Relaxed structures: Fd-3m ZrMo2(111) on Imm2 SrSi6N8(010)

3 cells of ZrMo2(111) on 2 of SrSi6N8(010), with [1-21] along [101]; the film is strained by +3.5% and −2.3% in the plane and −0.4% along its normal. The learned potential PET-MAD placed the film on the substrate, for up to three pairs of terminations. DFT then relaxed up to 6 Å on each side of the interface, with the rest of the substrate held and the rest of the film rigid, and the same atoms of each slab alone.

The interface (36 Mo, 64 N, 48 Si, 8 Sr and 18 Zr atoms), relaxed in r2SCAN+rVV10:
174
Lattice="4.8067 7.8632 0 -4.8067 7.8632 0 0 0 44.8" pbc="T T F"
N -1.866 6.347 7.259
N 2.941 6.347 7.259
N -4.241 7.866 7.345
N 0.566 7.866 7.345
N -1.865 9.38 7.261
N 2.942 9.38 7.261
Si -2.538 7.864 7.729
Si 2.269 7.864 7.729
Si -0.315 1.415 7.762
Si -0.315 6.452 7.759
Si -0.315 9.278 7.762
Si -0.315 14.315 7.759
Sr -2.384 3.936 8.897
Sr -2.384 11.799 8.897
N 0.28 2.337 8.993
N 0.281 5.532 8.991
N 0.28 10.2 8.993
N 0.281 13.395 8.991
Si -2.498 7.863 10.138
Si 2.309 7.863 10.138
Si -0.058 1.608 10.504
Si -0.058 6.256 10.503
Si -0.058 9.471 10.504
Si -0.058 14.119 10.503
N -4.168 7.864 10.675
N 0.639 7.864 10.675
N -1.759 6.43 10.816
N 3.048 6.43 10.816
N -1.76 9.294 10.816
N 3.047 9.294 10.816
N 0.65 2.502 11.797
N 0.65 5.361 11.797
N 0.65 10.366 11.797
N 0.65 13.225 11.797
N -1.75 3.931 11.919
N -1.75 11.794 11.919
Si -2.451 5.527 12.138
Si 2.356 5.527 12.138
Si -2.451 10.198 12.137
Si 2.355 10.198 12.137
Si -0.091 3.932 12.444
Si -0.092 11.795 12.444
Sr 0 0 13.621
N -2.136 6.226 13.621
N 2.671 6.226 13.621
Sr 0 7.863 13.621
N -2.136 9.501 13.621
N 2.671 9.501 13.621
Si -0.091 3.932 14.799
Si -0.092 11.795 14.799
Si -2.457 5.532 15.108
Si 2.349 5.532 15.108
Si -2.457 10.195 15.108
Si 2.349 10.195 15.108
N -1.753 3.932 15.323
N -1.753 11.795 15.323
N 0.646 2.5 15.45
N 0.646 5.363 15.45
N 0.646 10.363 15.45
N 0.646 13.226 15.45
N -1.757 6.432 16.426
N 3.05 6.432 16.426
N -1.757 9.294 16.426
N 3.05 9.294 16.426
N -4.156 7.863 16.554
N 0.65 7.863 16.554
Si -0.054 1.6 16.768
Si -0.054 6.263 16.768
Si -0.054 9.463 16.768
Si -0.054 14.126 16.768
Si -2.495 7.863 17.078
Si 2.312 7.863 17.078
N 0.268 2.294 18.255
Sr -2.403 3.932 18.255
Sr 2.403 3.932 18.255
N 0.268 5.569 18.255
N 0.268 10.157 18.255
N 0.268 13.432 18.255
Si -2.495 7.863 19.433
Si 2.312 7.863 19.433
Si -0.054 1.598 19.745
Si -0.055 6.268 19.738
Si -0.053 9.458 19.739
Si -0.056 14.128 19.745
N -1.765 6.418 20.049
N -4.155 7.862 19.959
N 0.649 7.862 19.951
N -1.763 9.308 20.048
N 3.049 6.435 20.101
N 3.05 9.291 20.1
N 0.646 2.498 21.075
N 0.643 5.36 21.055
N 0.643 10.367 21.056
N 0.646 13.229 21.075
N -1.759 3.928 21.181
N -1.759 11.798 21.181
Si -2.448 5.535 21.375
Si 2.338 5.529 21.412
Si -2.448 10.191 21.375
Si 2.338 10.197 21.412
Si -0.101 3.938 21.704
Si -0.101 11.789 21.704
N -2.057 6.263 22.83
N -2.057 9.463 22.829
N 2.635 6.219 22.913
Sr 4.77 7.863 22.927
N 2.635 9.507 22.912
Sr 0.011 7.863 23.063
Si -0.11 3.894 24.059
Si -0.11 11.832 24.059
Si -2.461 5.605 24.305
Si -2.461 10.121 24.305
Si 2.403 5.667 24.481
Si 2.403 10.059 24.481
N -1.788 3.923 24.597
N -1.788 11.803 24.597
N 0.67 2.505 24.687
N 0.669 13.221 24.688
N 0.611 5.278 24.899
N 0.611 10.448 24.899
Mo -1.05 5.298 26.426
Mo -3.553 6.636 26.424
Mo 3.556 7.863 26.417
Mo -3.553 9.09 26.424
Mo -1.05 10.428 26.426
Mo 1.388 3.86 26.451
Mo 1.319 6.606 26.494
Mo 1.319 9.12 26.494
Mo 1.388 11.866 26.451
Zr -1.094 2.635 28
Zr -1.139 7.863 27.99
Zr -1.094 13.091 28
Mo 0.515 5.218 28.614
Mo -4.333 7.863 28.628
Mo 0.515 10.508 28.614
Zr -2.709 5.248 29.108
Zr -2.709 10.478 29.108
Zr 2.116 7.863 29.161
Mo -0.334 1.321 30.761
Mo -0.337 3.932 30.768
Mo 2.081 5.235 30.765
Mo -0.335 6.558 30.766
Mo -2.724 7.863 30.765
Mo -0.335 9.168 30.766
Mo 2.081 10.491 30.765
Mo -0.337 11.793 30.767
Mo -0.334 14.405 30.761
Zr -2.754 5.242 32.407
Zr 2.053 7.863 32.407
Zr -2.754 10.484 32.407
Mo -1.158 2.62 32.952
Mo -1.158 7.863 32.952
Mo -1.158 13.105 32.952
Zr 0.433 5.243 33.48
Zr -4.374 7.864 33.48
Zr 0.433 10.485 33.48
Mo 0.411 2.621 35.116
Mo -1.985 3.929 35.095
Mo -1.988 6.555 35.094
Mo 2.821 6.551 35.095
Mo 0.411 7.863 35.116
Mo -1.986 9.172 35.095
Mo 2.818 9.176 35.094
Mo -1.989 11.797 35.094
Mo 0.411 13.105 35.116
Zr 0.393 5.242 36.688
Zr -4.414 7.863 36.688
Zr 0.393 10.484 36.688
Mo -2.866 5.245 37.145
Mo 1.94 7.867 37.145
Mo -2.866 10.488 37.145
Zr -1.257 2.625 37.613
Zr -1.257 7.867 37.613
Zr -1.257 13.109 37.613

The strained slab of Fd-3m ZrMo2(111) alone (36 Mo and 18 Zr atoms), relaxed in r2SCAN+rVV10:
54
Lattice="4.8067 7.8632 0 -4.8067 7.8632 0 0 0 25.6" pbc="T T F"
Mo -1.337 5.243 7.128
Mo 1.453 9.007 7.194
Mo -3.347 9.341 7.191
Mo 1.169 3.87 7.36
Mo -3.344 6.616 7.379
Mo 1.166 6.614 7.363
Mo 3.722 8.041 7.393
Mo -1.087 10.311 7.388
Mo 1.451 11.723 7.378
Zr -1.126 13.105 8.623
Zr -1.087 2.62 8.798
Zr -1.086 7.863 8.798
Mo 0.487 5.242 9.365
Mo -4.311 7.87 9.365
Mo 0.495 10.475 9.368
Zr -2.726 5.24 9.91
Zr 2.097 7.856 9.917
Zr -2.71 10.489 9.916
Mo -0.314 1.312 11.544
Mo -0.33 3.932 11.546
Mo 2.09 5.241 11.546
Mo -0.33 6.55 11.546
Mo -2.714 7.875 11.547
Mo -0.315 9.171 11.545
Mo 2.093 10.47 11.548
Mo -0.327 11.809 11.54
Mo -0.326 14.399 11.54
Zr -2.734 5.241 13.197
Zr 2.073 7.862 13.197
Zr -2.734 10.483 13.197
Mo -1.137 2.62 13.741
Mo -1.137 7.862 13.741
Mo -1.137 13.104 13.741
Zr 0.453 5.242 14.269
Zr -4.354 7.864 14.269
Zr 0.453 10.485 14.269
Mo 0.431 2.62 15.905
Mo -1.965 3.929 15.885
Mo 2.841 6.55 15.885
Mo -1.968 6.554 15.883
Mo 0.431 7.862 15.905
Mo -1.965 9.171 15.885
Mo 2.839 9.175 15.883
Mo -1.968 11.796 15.883
Mo 0.431 13.104 15.905
Zr 0.414 5.241 17.478
Zr -4.393 7.862 17.478
Zr 0.413 10.483 17.478
Mo -2.846 5.245 17.934
Mo 1.961 7.866 17.934
Mo -2.846 10.487 17.934
Zr -1.237 2.624 18.403
Zr -1.237 7.866 18.403
Zr -1.237 13.108 18.403

The interface (36 Mo, 64 N, 48 Si, 8 Sr and 18 Zr atoms), relaxed in r2SCAN+rVV10:
174
Lattice="4.8067 7.8632 0 -4.8067 7.8632 0 0 0 43.2" pbc="T T F"
N -1.866 6.347 6.577
N 2.941 6.347 6.577
N -1.865 9.38 6.579
N 2.942 9.38 6.579
N -4.241 7.866 6.662
N 0.566 7.866 6.662
Si -2.538 7.864 7.047
Si 2.269 7.864 7.047
Si -0.315 1.415 7.08
Si -0.315 6.452 7.076
Si -0.315 9.278 7.08
Si -0.315 14.315 7.076
Sr -2.384 3.936 8.215
Sr -2.384 11.799 8.215
N 0.28 2.337 8.311
N 0.281 5.532 8.308
N 0.28 10.2 8.311
N 0.281 13.395 8.308
Si -2.498 7.863 9.456
Si 2.309 7.863 9.456
Si -0.058 1.608 9.821
Si -0.058 6.256 9.82
Si -0.058 9.471 9.821
Si -0.058 14.119 9.82
N -4.168 7.864 9.992
N 0.639 7.864 9.992
N -1.759 6.43 10.133
N 3.048 6.43 10.133
N -1.76 9.294 10.134
N 3.047 9.294 10.134
N 0.65 2.502 11.115
N 0.65 5.361 11.114
N 0.65 10.366 11.115
N 0.65 13.225 11.114
N -1.75 3.931 11.237
N -1.75 11.794 11.237
Si -2.451 5.527 11.455
Si 2.356 5.527 11.455
Si -2.451 10.198 11.455
Si 2.355 10.198 11.455
Si -0.091 3.932 11.761
Si -0.092 11.795 11.761
Sr 0 0 12.938
N -2.136 6.226 12.938
N 2.671 6.226 12.938
Sr 0 7.863 12.938
N -2.136 9.501 12.938
N 2.671 9.501 12.938
Si -0.091 3.932 14.116
Si -0.092 11.795 14.116
Si -2.457 5.532 14.426
Si 2.349 5.532 14.426
Si -2.457 10.195 14.426
Si 2.349 10.195 14.426
N -1.753 3.932 14.64
N -1.753 11.795 14.64
N 0.646 2.5 14.767
N 0.646 5.363 14.767
N 0.646 10.363 14.767
N 0.646 13.226 14.767
N -1.757 6.432 15.744
N 3.05 6.432 15.744
N -1.757 9.294 15.744
N 3.05 9.294 15.744
N -4.156 7.863 15.871
N 0.65 7.863 15.871
Si -0.054 1.6 16.085
Si -0.054 6.263 16.085
Si -0.054 9.463 16.085
Si -0.054 14.126 16.085
Si -2.495 7.863 16.395
Si 2.312 7.863 16.395
N 0.268 2.294 17.573
Sr -2.403 3.932 17.573
Sr 2.403 3.932 17.573
N 0.268 5.569 17.573
N 0.268 10.157 17.573
N 0.268 13.432 17.573
Si -2.495 7.863 18.75
Si 2.312 7.863 18.75
Si -0.061 1.586 19.048
Si -0.062 6.278 19.048
Si -0.051 9.469 19.062
Si -0.051 14.121 19.062
N -4.158 7.859 19.267
N 0.649 7.868 19.267
N -1.757 6.441 19.43
N 3.053 6.435 19.402
N -1.754 9.291 19.402
N 3.05 9.285 19.43
N 0.654 2.489 20.351
N 0.653 5.375 20.351
N 0.644 10.364 20.384
N 0.642 13.226 20.383
N -1.768 3.932 20.486
N -1.76 11.796 20.462
Si 2.358 5.529 20.719
Si -2.447 10.198 20.719
Si -2.468 5.542 20.766
Si 2.34 10.185 20.766
Si -0.094 3.932 20.916
Si -0.109 11.795 21.018
Sr -0.032 0.094 22.138
Sr -0.033 7.769 22.138
N 2.678 6.202 22.216
N -2.129 9.525 22.216
N -2.168 6.257 22.251
N 2.639 9.471 22.251
Si -0.084 3.932 23.188
Si -0.128 11.795 23.361
Si 2.303 5.551 23.736
Si -2.503 10.177 23.737
N -1.767 3.932 23.779
Si -2.455 5.651 23.828
Si 2.353 10.076 23.829
N 0.596 2.553 24.035
N 0.596 5.312 24.035
N -1.758 11.795 23.977
N 0.625 10.417 24.097
N 0.624 13.175 24.096
Zr -0.367 9.137 25.551
Zr -0.367 14.454 25.551
Zr -0.507 3.933 25.693
Mo 1.182 6.516 25.822
Mo -3.624 9.214 25.823
Mo 1.305 11.796 25.891
Zr -1.989 11.797 26.481
Zr -2.026 6.606 26.601
Zr 2.781 9.123 26.601
Mo 0.401 2.604 28.115
Mo 0.401 5.264 28.115
Mo 2.79 6.537 28.099
Mo -4.413 7.872 28.128
Mo 0.394 7.858 28.128
Mo -2.017 9.194 28.099
Mo 0.391 10.488 28.077
Mo 0.391 13.106 28.077
Mo -2.01 3.934 28.154
Zr -2.015 11.797 29.72
Zr -2.027 6.565 29.755
Zr 2.779 9.166 29.755
Mo -0.422 3.934 30.3
Mo -0.441 9.19 30.29
Mo -0.441 14.405 30.29
Zr 1.169 6.556 30.826
Zr -3.638 9.177 30.826
Zr 1.169 11.798 30.826
Mo -1.242 2.626 32.468
Mo 1.161 3.934 32.464
Mo -1.239 5.243 32.472
Mo -3.646 6.555 32.464
Mo -1.242 7.868 32.468
Mo 3.568 7.864 32.472
Mo 1.161 9.176 32.464
Mo -1.239 10.485 32.472
Mo -1.242 13.11 32.468
Zr 1.157 6.559 34.061
Zr -3.649 9.18 34.061
Zr 1.157 11.801 34.061
Mo -2.054 6.556 34.616
Mo 2.753 9.178 34.616
Mo -2.054 11.799 34.616
Zr -0.458 3.937 35.204
Zr -0.458 9.179 35.204
Zr -0.458 14.421 35.204
Mo -2.907 5.201 36.642
Mo 1.911 5.298 36.625
Mo 1.9 7.822 36.642
Mo -2.896 7.919 36.625
Mo -2.907 10.443 36.642
Mo 1.911 10.54 36.625
Mo -0.41 1.309 36.66
Mo -0.41 6.551 36.66
Mo -0.41 11.793 36.66

The strained slab of Fd-3m ZrMo2(111) alone (36 Mo and 18 Zr atoms), relaxed in r2SCAN+rVV10:
54
Lattice="4.8067 7.8632 0 -4.8067 7.8632 0 0 0 25.6" pbc="T T F"
Zr -0.434 3.937 7.248
Zr -0.434 9.179 7.248
Zr -0.434 14.421 7.248
Mo 1.182 6.558 7.778
Mo -3.625 9.179 7.778
Mo 1.182 11.8 7.778
Zr -2.044 6.558 8.227
Zr 2.763 9.179 8.227
Zr -2.044 11.8 8.227
Mo 0.345 2.631 9.798
Mo -2.043 3.937 9.783
Mo 0.345 5.242 9.798
Mo 2.764 6.558 9.783
Mo -4.462 7.863 9.798
Mo 0.345 7.873 9.798
Mo -2.043 9.179 9.783
Mo 0.345 10.484 9.798
Mo 0.345 13.115 9.798
Zr -2.053 6.558 11.414
Zr 2.754 9.178 11.414
Zr -2.053 11.8 11.414
Mo -0.459 3.937 11.932
Mo -0.459 9.179 11.932
Mo -0.459 14.421 11.932
Zr 1.135 6.558 12.486
Zr -3.671 9.179 12.486
Zr 1.135 11.8 12.486
Mo -1.275 2.628 14.129
Mo 1.127 3.936 14.125
Mo -1.272 5.245 14.133
Mo -3.679 6.557 14.125
Mo -1.275 7.871 14.129
Mo 3.534 7.866 14.133
Mo 1.127 9.178 14.125
Mo -1.272 10.487 14.133
Mo -1.275 13.113 14.129
Zr 1.124 6.561 15.721
Zr -3.683 9.182 15.721
Zr 1.124 11.803 15.721
Mo -2.087 6.559 16.276
Mo 2.72 9.18 16.276
Mo -2.087 11.801 16.276
Zr -0.492 3.939 16.865
Zr -0.492 9.182 16.865
Zr -0.492 14.424 16.865
Mo -0.443 1.311 18.32
Mo -2.94 5.203 18.302
Mo 1.878 5.3 18.286
Mo -0.443 6.553 18.32
Mo 1.866 7.824 18.302
Mo -2.929 7.921 18.286
Mo -2.94 10.445 18.302
Mo 1.878 10.542 18.286
Mo -0.443 11.796 18.32

The interface (36 Mo, 64 N, 48 Si, 8 Sr and 18 Zr atoms), relaxed in r2SCAN+rVV10:
174
Lattice="4.8067 7.8632 0 -4.8067 7.8632 0 0 0 44.8" pbc="T T F"
N -1.866 6.347 7.177
N 2.941 6.347 7.177
N -1.865 9.38 7.179
N 2.942 9.38 7.179
N -4.241 7.866 7.262
N 0.566 7.866 7.262
Si -2.538 7.864 7.647
Si 2.269 7.864 7.647
Si -0.315 1.415 7.68
Si -0.315 6.452 7.676
Si -0.315 9.278 7.68
Si -0.315 14.315 7.676
Sr -2.384 3.936 8.815
Sr -2.384 11.799 8.815
N 0.28 2.337 8.911
N 0.281 5.532 8.908
N 0.28 10.2 8.911
N 0.281 13.395 8.908
Si -2.498 7.863 10.056
Si 2.309 7.863 10.056
Si -0.058 1.608 10.421
Si -0.058 6.256 10.42
Si -0.058 9.471 10.421
Si -0.058 14.119 10.42
N -4.168 7.864 10.592
N 0.639 7.864 10.592
N -1.759 6.43 10.734
N 3.048 6.43 10.734
N -1.76 9.294 10.734
N 3.047 9.294 10.734
N 0.65 2.502 11.715
N 0.65 5.361 11.714
N 0.65 10.366 11.715
N 0.65 13.225 11.714
N -1.75 3.931 11.837
N -1.75 11.794 11.837
Si -2.451 5.527 12.055
Si 2.356 5.527 12.055
Si -2.451 10.198 12.055
Si 2.355 10.198 12.055
Si -0.091 3.932 12.361
Si -0.092 11.795 12.361
Sr 0 0 13.539
N -2.136 6.226 13.539
N 2.671 6.226 13.539
Sr 0 7.863 13.539
N -2.136 9.501 13.539
N 2.671 9.501 13.539
Si -0.091 3.932 14.716
Si -0.092 11.795 14.716
Si -2.457 5.532 15.026
Si 2.349 5.532 15.026
Si -2.457 10.195 15.026
Si 2.349 10.195 15.026
N -1.753 3.932 15.24
N -1.753 11.795 15.24
N 0.646 2.5 15.368
N 0.646 5.363 15.368
N 0.646 10.363 15.368
N 0.646 13.226 15.368
N -1.757 6.432 16.344
N 3.05 6.432 16.344
N -1.757 9.294 16.344
N 3.05 9.294 16.344
N -4.156 7.863 16.471
N 0.65 7.863 16.471
Si -0.054 1.6 16.686
Si -0.054 6.263 16.686
Si -0.054 9.463 16.686
Si -0.054 14.126 16.686
Si -2.495 7.863 16.995
Si 2.312 7.863 16.995
N 0.268 2.294 18.173
Sr -2.403 3.932 18.173
Sr 2.403 3.932 18.173
N 0.268 5.569 18.173
N 0.268 10.157 18.173
N 0.268 13.432 18.173
Si -2.495 7.863 19.35
Si 2.312 7.863 19.35
Si -0.068 1.603 19.632
Si -0.067 14.125 19.636
Si -0.046 6.261 19.679
Si -0.048 9.465 19.675
N -4.168 7.865 19.823
N 0.655 7.864 19.869
N -1.746 6.456 20.05
N -1.75 9.28 20.03
N 3.052 9.276 20.041
N 3.054 6.454 20.053
N 0.65 2.494 20.915
N 0.648 13.236 20.921
N -1.788 3.934 21.037
N 0.638 5.369 21.027
N 0.64 10.361 21.014
N -1.788 11.793 21.045
Si -2.472 10.195 21.34
Si -2.474 5.527 21.35
Si 2.352 5.533 21.391
Si 2.35 10.194 21.377
Si -0.134 3.891 21.569
Si -0.132 11.833 21.566
Sr 4.75 7.884 22.343
Sr -0.2 7.848 22.805
N -2.242 9.501 22.849
N -2.239 6.185 22.875
N 2.859 6.158 22.88
N 2.858 9.554 22.856
Si -0.167 3.662 23.835
Si -0.163 12.002 23.835
N 0.684 5.143 24.121
N 0.672 10.508 24.102
Si 2.339 5.543 24.418
Si -2.552 10.064 24.447
Si 2.33 10.125 24.405
Si -2.548 5.6 24.465
N -1.728 3.949 24.648
N -1.727 11.713 24.638
N 0.511 2.269 24.664
N 0.517 13.376 24.688
Zr -4.722 7.802 25.452
Zr -0.138 5.531 25.909
Zr -0.132 10.139 25.904
Mo 2.572 6.591 26.914
Mo 2.567 9.034 26.893
Mo 0.257 2.54 26.952
Mo 0.263 13.079 26.959
Mo -2.262 3.736 27.061
Mo -2.486 6.517 27.128
Mo -2.486 9.122 27.091
Mo -2.267 11.887 27.066
Mo 0.238 7.833 27.428
Zr -4.719 7.807 28.677
Zr 0.17 5.137 28.807
Zr 0.169 10.469 28.807
Mo -1.425 2.569 29.217
Mo -1.423 13.036 29.221
Mo -1.483 7.805 29.284
Zr -3.047 5.158 29.803
Zr 1.809 7.803 29.84
Zr -3.048 10.443 29.795
Mo -0.604 1.249 31.448
Mo -0.61 3.87 31.445
Mo 1.797 5.178 31.447
Mo -0.604 6.492 31.448
Mo -3.009 7.799 31.447
Mo -0.609 9.112 31.445
Mo 1.797 10.42 31.447
Mo -0.604 11.734 31.448
Mo -0.61 14.354 31.445
Zr -3.006 5.182 33.067
Zr 1.801 7.803 33.067
Zr -3.006 10.424 33.067
Mo 0.215 5.181 33.629
Mo -4.592 7.802 33.629
Mo 0.215 10.423 33.629
Zr -1.392 2.562 34.16
Zr -1.392 7.804 34.16
Zr -1.392 13.046 34.16
Mo 1.021 3.886 35.79
Mo -1.364 5.184 35.781
Mo -3.785 6.507 35.79
Mo 1.017 6.48 35.79
Mo 3.443 7.805 35.781
Mo -3.789 9.101 35.79
Mo 1.021 9.128 35.79
Mo -1.364 10.426 35.781
Mo 1.017 11.722 35.79
Zr -1.377 2.57 37.261
Zr -1.377 7.812 37.261
Zr -1.377 13.054 37.261
Mo -2.927 5.188 37.677
Mo 1.879 7.809 37.677
Mo -2.928 10.43 37.677

The strained slab of Fd-3m ZrMo2(111) alone (36 Mo and 18 Zr atoms), relaxed in r2SCAN+rVV10:
54
Lattice="4.8067 7.8632 0 -4.8067 7.8632 0 0 0 25.6" pbc="T T F"
Zr 0.093 5.117 6.831
Zr -4.698 7.726 6.833
Zr 0.094 10.329 6.832
Mo -2.282 3.817 8.219
Mo -2.299 6.372 8.226
Mo 2.514 6.452 8.218
Mo 2.515 9.005 8.22
Mo -2.297 9.082 8.225
Mo -2.283 11.638 8.22
Mo 0.176 2.483 8.252
Mo 0.168 7.726 8.262
Mo 0.173 12.974 8.253
Zr 0.134 5.106 9.857
Zr -4.677 7.729 9.856
Zr 0.133 10.352 9.858
Mo -1.464 2.485 10.396
Mo -1.467 7.729 10.387
Mo -1.463 12.974 10.395
Zr -3.05 5.107 10.933
Zr 1.756 7.729 10.934
Zr -3.05 10.352 10.932
Mo -0.626 1.179 12.569
Mo -0.631 3.799 12.566
Mo 1.775 5.107 12.568
Mo -0.626 6.421 12.569
Mo -3.031 7.728 12.568
Mo -0.631 9.041 12.566
Mo 1.775 10.349 12.568
Mo -0.626 11.663 12.569
Mo -0.631 14.283 12.566
Zr -3.028 5.111 14.188
Zr 1.779 7.732 14.188
Zr -3.028 10.353 14.188
Mo 0.193 5.11 14.75
Mo -4.614 7.731 14.75
Mo 0.193 10.352 14.75
Zr -1.414 2.491 15.281
Zr -1.414 7.733 15.281
Zr -1.414 12.975 15.281
Mo 0.999 3.815 16.911
Mo -1.386 5.113 16.902
Mo -3.807 6.436 16.911
Mo 0.995 6.409 16.911
Mo 3.421 7.734 16.902
Mo -3.811 9.03 16.911
Mo 0.999 9.057 16.911
Mo -1.386 10.355 16.902
Mo 0.995 11.651 16.911
Zr -1.399 2.499 18.382
Zr -1.399 7.742 18.382
Zr -1.399 12.984 18.382
Mo -2.95 5.117 18.798
Mo 1.857 7.739 18.798
Mo -2.949 10.36 18.798
